Relaxed surfaces of Mg3BN3 (P63/mmc)

Miller indices refer to the conventional cell with roughly a = 3.5 Å, c = 16.0 Å. A slab's termination, or an adsorbate's site, needn't be the most stable one. Unless it was free, the lattice is the bulk crystal's, which may come from another functional.

A (0001) slab with BMg2N2 beyond the crystal's formula (B3Mg8N8, net moment 0.2 μB), relaxed in r2SCAN:
19
Lattice="3.5349 0 0 -1.7675 3.0613 0 0 0 34.2522" pbc="T T F"
Mg 1.767 1.02 7.156
N 0 0 7.781
B 0 0 9.131
N 0 0 10.466
Mg 0 2.041 11.089
Mg 0 0 13.128
N 0 2.041 13.126
Mg 0 2.041 15.165
N 0 0 15.787
B 0 0 17.126
N 0 0 18.465
Mg 1.767 1.02 19.087
Mg 0 0 21.124
N 1.767 1.02 21.127
Mg 1.767 1.02 23.164
N 0 0 23.787
B 0 0 25.122
N 0 0 26.471
Mg 0 2.041 27.096

A (0001) slab with Mg3N beyond the crystal's formula (B2Mg9N7), relaxed in r2SCAN:
18
Lattice="3.5349 0 0 -1.7675 3.0613 0 0 0 34.4021" pbc="T T F"
Mg 1.767 1.02 7.1
Mg 0 0 9.207
N 1.767 1.02 9.196
Mg 1.767 1.02 11.241
N 0 0 11.861
B 0 0 13.201
N 0 0 14.54
Mg 0 2.041 15.163
Mg 0 0 17.201
N 0 2.041 17.201
Mg 0 2.041 19.239
N 0 0 19.862
B 0 0 21.201
N 0 0 22.541
Mg 1.767 1.02 23.161
Mg 0 0 25.195
N 1.767 1.02 25.206
Mg 1.767 1.02 27.302
